Relaxed structures: Fm-3m Fe3Al(111) on P-3m1 PtS2(0001)

3 cells of Fe3Al(111) on 4 of PtS2(0001), with [11-2] along [11-20]; the film is strained by +0.9% and +0.9% in the plane and −1.0% along its normal. The learned potential PET-MAD placed the film on the substrate, for up to three pairs of terminations. DFT then relaxed up to 6 Å on each side of the interface, with the rest of the substrate held and the rest of the film rigid, and the same atoms of each slab alone.

The interface (12 Al, 36 Fe, 20 Pt and 40 S atoms), relaxed in r2SCAN+rVV10:
108
Lattice="7.1123 0 0 -3.5561 6.1594 0 0 0 50.4" pbc="T T F"
S 1.774 1.02 6.786
S 5.33 1.02 6.786
S -0.004 4.1 6.786
S 3.552 4.1 6.786
Pt 1.774 3.072 8.023
Pt 5.33 3.072 8.023
Pt -0.004 6.152 8.023
Pt 3.552 6.152 8.023
S -0.004 2.048 9.236
S 3.552 2.048 9.236
S -1.782 5.128 9.236
S 1.774 5.128 9.236
S 1.778 1.027 11.869
S 5.334 1.027 11.869
S 0 4.106 11.869
S 3.556 4.106 11.869
Pt 0 0 13.094
Pt 3.556 0 13.094
Pt -1.778 3.08 13.094
Pt 1.778 3.08 13.094
S 0 2.053 14.319
S 3.556 2.053 14.319
S -1.778 5.133 14.319
S 1.778 5.133 14.319
S 1.778 1.027 16.963
S 5.334 1.027 16.963
S 0 4.106 16.963
S 3.556 4.106 16.963
Pt 0 0 18.188
Pt 3.556 0 18.188
Pt -1.778 3.08 18.188
Pt 1.778 3.08 18.188
S 0 2.053 19.413
S 3.556 2.053 19.413
S -1.778 5.133 19.413
S 1.778 5.133 19.413
S 1.778 1.027 22.056
S 5.334 1.027 22.056
S 0 4.106 22.056
S 3.556 4.106 22.056
Pt 0 0 23.281
Pt 3.556 0 23.281
Pt -1.778 3.08 23.281
Pt 1.778 3.08 23.281
S 0 2.053 24.506
S 3.556 2.053 24.506
S -1.778 5.133 24.506
S 1.778 5.133 24.506
S 5.245 1.424 27.335
S 1.591 0.833 27.398
S 0.295 4.032 27.373
Pt 3.602 0.021 27.599
S 3.561 4.137 27.889
Pt 0.071 0.045 28.936
Pt 1.736 3.135 28.931
Pt 5.335 3.063 28.942
S 0.003 2.078 30.063
S 2.842 2.018 30.78
S -1.356 4.567 30.797
S 2.079 5.809 30.755
Fe 1.14 0.266 31.331
Fe 4.976 1.951 31.319
Fe 0.992 3.98 31.327
Fe 3.552 0.013 32.24
Fe 3.559 4.115 32.249
Fe 0 2.078 32.475
Fe 2.39 2.095 33.009
Fe -1.224 4.122 33.018
Fe 2.389 6.135 32.992
Al 1.183 0.054 33.902
Al 4.779 2.038 33.893
Al 1.15 4.1 33.898
Fe 3.555 0.009 34.699
Fe 3.557 4.111 34.683
Fe -0.001 2.064 34.806
Fe 2.382 2.053 35.527
Fe -1.194 4.12 35.528
Fe 2.365 6.148 35.521
Fe 4.743 2.043 36.373
Fe 1.183 4.097 36.376
Fe -2.374 6.155 36.378
Al -0.001 2.041 37.193
Al 3.555 4.094 37.193
Al -0.001 6.147 37.193
Fe 2.37 2.041 38.015
Fe -1.187 4.094 38.015
Fe 2.37 6.147 38.015
Fe 4.74 2.041 38.837
Fe 1.184 4.094 38.837
Fe -2.372 6.147 38.837
Fe -0.001 2.041 39.659
Fe 3.555 4.094 39.659
Fe -0.001 6.147 39.659
Al 2.37 2.041 40.482
Al -1.187 4.094 40.482
Al 2.37 6.147 40.482
Fe 4.74 2.041 41.304
Fe 1.184 4.094 41.304
Fe -2.372 6.147 41.304
Fe -0.001 2.041 42.126
Fe 3.555 4.094 42.126
Fe -0.001 6.147 42.126
Fe 2.37 2.041 42.948
Fe -1.187 4.094 42.948
Fe 2.37 6.147 42.948
Al 4.74 2.041 43.771
Al 1.184 4.094 43.771
Al -2.372 6.147 43.771

The strained slab of Fm-3m Fe3Al(111) alone (12 Al and 36 Fe atoms), relaxed in r2SCAN+rVV10:
48
Lattice="7.1123 0 0 -3.5561 6.1594 0 0 0 25.6" pbc="T T F"
Fe 1.191 0.048 6.651
Fe 4.747 2.101 6.651
Fe 1.191 4.154 6.651
Fe 3.562 0.049 7.555
Fe 0.006 2.102 7.555
Fe 3.562 4.155 7.555
Fe 5.933 0.05 8.036
Fe 2.377 2.103 8.036
Fe -1.179 4.156 8.036
Al 1.192 0.05 9.116
Al 4.748 2.103 9.116
Al 1.192 4.156 9.116
Fe 3.562 0.049 9.933
Fe 0.006 2.102 9.933
Fe 3.562 4.155 9.933
Fe 5.933 0.049 10.732
Fe 2.377 2.102 10.732
Fe -1.179 4.155 10.732
Fe 1.191 0.048 11.567
Fe 4.747 2.101 11.567
Fe 1.191 4.154 11.567
Al 3.561 0.046 12.389
Al 0.005 2.099 12.389
Al 3.561 4.153 12.389
Fe 5.932 0.046 13.211
Fe 2.376 2.099 13.211
Fe -1.181 4.153 13.211
Fe 1.19 0.046 14.033
Fe 4.746 2.099 14.033
Fe 1.19 4.153 14.033
Fe 3.561 0.046 14.856
Fe 0.005 2.099 14.856
Fe 3.561 4.153 14.856
Al 5.932 0.046 15.678
Al 2.376 2.099 15.678
Al -1.181 4.153 15.678
Fe 1.19 0.046 16.5
Fe 4.746 2.099 16.5
Fe 1.19 4.153 16.5
Fe 3.561 0.046 17.323
Fe 0.005 2.099 17.323
Fe 3.561 4.153 17.323
Fe 5.932 0.046 18.145
Fe 2.376 2.099 18.145
Fe -1.181 4.153 18.145
Al 1.19 0.046 18.967
Al 4.746 2.099 18.967
Al 1.19 4.153 18.967

The interface (12 Al, 36 Fe, 20 Pt and 40 S atoms), relaxed in r2SCAN+rVV10:
108
Lattice="7.1123 0 0 -3.5561 6.1594 0 0 0 50.4" pbc="T T F"
S 1.774 1.02 6.907
S 5.33 1.02 6.907
S -0.004 4.1 6.907
S 3.552 4.1 6.907
Pt 1.774 3.072 8.144
Pt 5.33 3.072 8.144
Pt -0.004 6.152 8.144
Pt 3.552 6.152 8.144
S -0.004 2.048 9.357
S 3.552 2.048 9.357
S -1.782 5.128 9.357
S 1.774 5.128 9.357
S 1.778 1.027 11.99
S 5.334 1.027 11.99
S 0 4.106 11.99
S 3.556 4.106 11.99
Pt 0 0 13.215
Pt 3.556 0 13.215
Pt -1.778 3.08 13.215
Pt 1.778 3.08 13.215
S 0 2.053 14.441
S 3.556 2.053 14.441
S -1.778 5.133 14.441
S 1.778 5.133 14.441
S 1.778 1.027 17.084
S 5.334 1.027 17.084
S 0 4.106 17.084
S 3.556 4.106 17.084
Pt 0 0 18.309
Pt 3.556 0 18.309
Pt -1.778 3.08 18.309
Pt 1.778 3.08 18.309
S 0 2.053 19.534
S 3.556 2.053 19.534
S -1.778 5.133 19.534
S 1.778 5.133 19.534
S 1.778 1.027 22.177
S 5.334 1.027 22.177
S 0 4.106 22.177
S 3.556 4.106 22.177
Pt 0 0 23.402
Pt 3.556 0 23.402
Pt -1.778 3.08 23.402
Pt 1.778 3.08 23.402
S 0 2.053 24.628
S 3.556 2.053 24.628
S -1.778 5.133 24.628
S 1.778 5.133 24.628
S 5.207 1.05 27.076
S 0.044 3.985 27.075
S 3.65 4.205 27.069
S 1.777 1.038 27.381
Pt 1.83 3.182 28.247
Pt 0.051 6.075 28.247
Pt 3.456 6.153 28.244
Pt -1.776 3.079 28.357
S -0.39 1.743 29.797
S 3.485 2.543 29.796
S -1.324 4.952 29.792
S 1.774 5.133 30.443
Fe 4.146 0.852 31.13
Fe 0.753 3.155 31.127
Fe 4 5.223 31.13
Fe -0.624 1.08 31.93
Fe 3.034 3.076 31.929
Fe -0.619 5.071 31.923
Al 1.782 1.02 32.655
Al -1.774 3.077 32.807
Al 1.782 5.127 32.885
Fe 4.123 1.026 33.523
Fe 0.608 3.045 33.52
Fe -2.941 5.152 33.523
Fe 6.509 1.022 34.399
Fe 2.974 3.086 34.398
Fe -0.583 5.114 34.397
Fe 1.782 1.022 35.188
Fe -1.775 3.074 35.255
Fe 1.781 5.128 35.287
Al 4.146 1.023 36.018
Al 0.598 3.069 36.018
Al -2.955 5.132 36.018
Fe -0.588 1.022 36.862
Fe 2.968 3.075 36.862
Fe -0.588 5.128 36.862
Fe 1.783 1.022 37.684
Fe -1.774 3.075 37.684
Fe 1.783 5.128 37.684
Fe 4.153 1.022 38.507
Fe 0.597 3.075 38.507
Fe -2.959 5.128 38.507
Al -0.588 1.022 39.329
Al 2.968 3.075 39.329
Al -0.588 5.128 39.329
Fe 1.783 1.022 40.151
Fe -1.774 3.075 40.151
Fe 1.783 5.128 40.151
Fe 4.153 1.022 40.973
Fe 0.597 3.075 40.973
Fe -2.959 5.128 40.973
Fe -0.588 1.022 41.796
Fe 2.968 3.075 41.796
Fe -0.588 5.128 41.796
Al 1.783 1.022 42.618
Al -1.774 3.075 42.618
Al 1.783 5.128 42.618
Fe 4.153 1.022 43.44
Fe 0.597 3.075 43.44
Fe -2.959 5.128 43.44

The strained slab of Fm-3m Fe3Al(111) alone (12 Al and 36 Fe atoms), relaxed in r2SCAN+rVV10:
48
Lattice="7.1123 0 0 -3.5561 6.1594 0 0 0 25.6" pbc="T T F"
Fe 4.159 1.023 6.77
Fe 0.603 3.076 6.77
Fe -2.953 5.129 6.77
Fe -0.583 1.022 7.515
Fe 2.974 3.074 7.515
Fe -0.582 5.129 7.515
Al 1.788 1.021 8.115
Al -1.768 3.075 8.115
Al 1.789 5.127 8.115
Fe 4.158 1.02 9.086
Fe 0.602 3.073 9.087
Fe -2.954 5.126 9.087
Fe -0.585 1.018 9.934
Fe 2.971 3.071 9.934
Fe -0.585 5.124 9.934
Fe 1.785 1.017 10.696
Fe -1.771 3.07 10.696
Fe 1.785 5.123 10.696
Al 4.155 1.016 11.557
Al 0.599 3.069 11.557
Al -2.957 5.122 11.557
Fe 6.525 1.015 12.389
Fe 2.969 3.068 12.389
Fe -0.587 5.121 12.389
Fe 1.784 1.015 13.211
Fe 5.34 3.068 13.211
Fe 1.784 5.121 13.211
Fe 4.154 1.015 14.033
Fe 0.598 3.068 14.033
Fe 4.154 5.121 14.033
Al 6.525 1.015 14.856
Al 2.969 3.068 14.856
Al -0.587 5.121 14.856
Fe 1.784 1.015 15.678
Fe 5.34 3.068 15.678
Fe 1.784 5.121 15.678
Fe 4.154 1.015 16.5
Fe 0.598 3.068 16.5
Fe 4.154 5.121 16.5
Fe 6.525 1.015 17.323
Fe 2.969 3.068 17.323
Fe -0.587 5.121 17.323
Al 1.784 1.015 18.145
Al 5.34 3.068 18.145
Al 1.784 5.121 18.145
Fe 4.154 1.015 18.967
Fe 0.598 3.068 18.967
Fe 4.154 5.121 18.967
